Relaxed surfaces of Li3La5Ti6Nb2O26 (P2)

Miller indices refer to the conventional cell with roughly a = 5.5 Å, b = 5.5 Å, c = 17.3 Å, beta = 99.0°. A slab's termination, or an adsorbate's site, needn't be the most stable one. Unless it was free, the lattice is the bulk crystal's, which may come from another functional.

A (001) slab (10 La, 6 Li, 4 Nb, 52 O and 12 Ti atoms), relaxed in r2SCAN:
84
Lattice="5.4336 0 0 0 10.8997 0 0 0 33.2407" pbc="T T F"
Li 2.464 2.446 8.146
Li 5.066 8.441 8.146
Li 0.011 5.329 8.58
O 1.219 9.257 8.575
O 3.985 1.622 8.701
O 1.376 3.884 8.656
O 4.332 6.863 8.696
Nb 1.409 9.501 10.325
Ti 4.139 1.33 10.365
Ti 4.115 6.795 10.434
Nb 1.44 4.006 10.48
O 0.067 5.4 10.607
O 2.804 10.808 10.678
O 0.073 10.875 10.71
O 2.81 5.373 10.769
O 2.753 8.106 10.924
O 2.765 2.647 11.011
O 0.043 2.67 11.025
O 0.032 8.143 10.971
La 1.445 1.255 12.619
La 1.447 6.763 12.613
La 4.159 9.504 12.599
La 4.178 4.063 12.665
O 1.327 4.293 12.723
O 4.145 6.541 12.74
O 4.047 1.026 12.788
O 1.378 9.699 12.753
O 2.864 2.836 14.372
O 2.887 8.283 14.385
O 0.219 2.48 14.456
O 0.253 7.919 14.504
Ti 4.131 1.262 14.697
Ti 1.421 4.022 14.713
O 2.492 5.654 14.736
Ti 4.149 6.737 14.714
Ti 1.43 9.476 14.7
O 2.468 0.213 14.808
O 5.312 5.268 14.762
O 5.313 10.712 14.758
La 1.347 1.324 16.63
O 4.114 1.51 16.629
O 1.375 3.803 16.604
La 1.405 6.773 16.611
O 4.072 6.96 16.612
O 1.377 9.253 16.637
O 0.284 5.663 18.432
O 0.26 0.204 18.505
Ti 4.036 1.287 18.526
Ti 1.322 4.026 18.541
O 2.873 5.262 18.483
Ti 4.055 6.712 18.544
Ti 1.332 9.472 18.527
O 2.874 10.717 18.479
O 2.499 2.469 18.736
O 2.534 7.93 18.785
O 5.299 2.833 18.856
O 5.322 8.285 18.868
O 4.04 1.092 20.501
O 1.374 4.249 20.487
O 4.138 6.476 20.453
O 1.425 9.742 20.518
La 1.305 1.313 20.627
La 4.026 4.054 20.642
La 1.308 6.705 20.622
La 4.008 9.513 20.575
O 2.709 8.12 22.216
O 5.421 8.097 22.23
O 2.72 2.693 22.27
O 5.433 2.656 22.316
O 2.679 5.425 22.531
O 5.375 10.823 22.472
O 5.382 5.358 22.562
O 2.685 10.85 22.633
Ti 4.071 1.345 22.807
Nb 1.312 9.456 22.761
Nb 1.343 4.052 22.916
Ti 4.047 6.779 22.875
O 3.854 1.413 24.545
O 4.2 7.072 24.54
O 1.376 9.334 24.584
O 1.533 3.807 24.666
Li 2.741 10.779 24.66
Li 3.12 2.991 25.095
Li 0.288 7.896 25.095

A (001) slab (5 La, 3 Li, 2 Nb, 26 O and 6 Ti atoms), relaxed in r2SCAN with the first 15 atoms held:
42
Lattice="5.4336 0 0 0 5.4499 0 0 0 31.3906" pbc="T T F"
O 2.726 2.694 13.441
O 0.005 2.649 13.537
O 2.677 5.435 13.689
O 5.381 5.365 13.723
Ti 4.052 1.323 14.032
Nb 1.34 4.043 14.04
O 3.975 1.453 15.76
O 1.475 3.874 15.833
Li 2.752 0.003 16.62
Li 0.035 2.536 16.62
Li 2.752 2.66 16.62
O 4.029 3.874 17.408
O 1.529 1.453 17.48
Ti 1.452 1.323 19.209
Nb 4.165 4.043 19.201
O 3.885 1.423 7.859
La 1.596 1.456 7.875
O 1.391 3.756 7.858
O 0.345 0.288 9.605
Ti 1.378 4.069 9.639
Ti 4.141 1.334 9.663
O 2.911 5.224 9.798
O 2.473 2.432 9.955
O 5.263 2.873 9.994
O 4.156 1.1 11.704
O 1.309 4.235 11.743
La 1.319 1.285 11.797
La 4.046 4.071 11.772
O 0.089 5.398 19.559
O 2.8 5.401 19.687
O 0.081 2.67 19.764
O 2.802 2.677 19.886
La 4.158 1.321 21.473
La 1.448 4.03 21.473
O 1.316 1.118 21.598
O 4.28 4.228 21.587
O 2.809 2.666 23.227
Ti 1.416 1.273 23.387
O 0.09 2.684 23.367
Ti 4.184 4.076 23.391
O 2.789 5.386 23.473
O 0.069 5.408 23.687
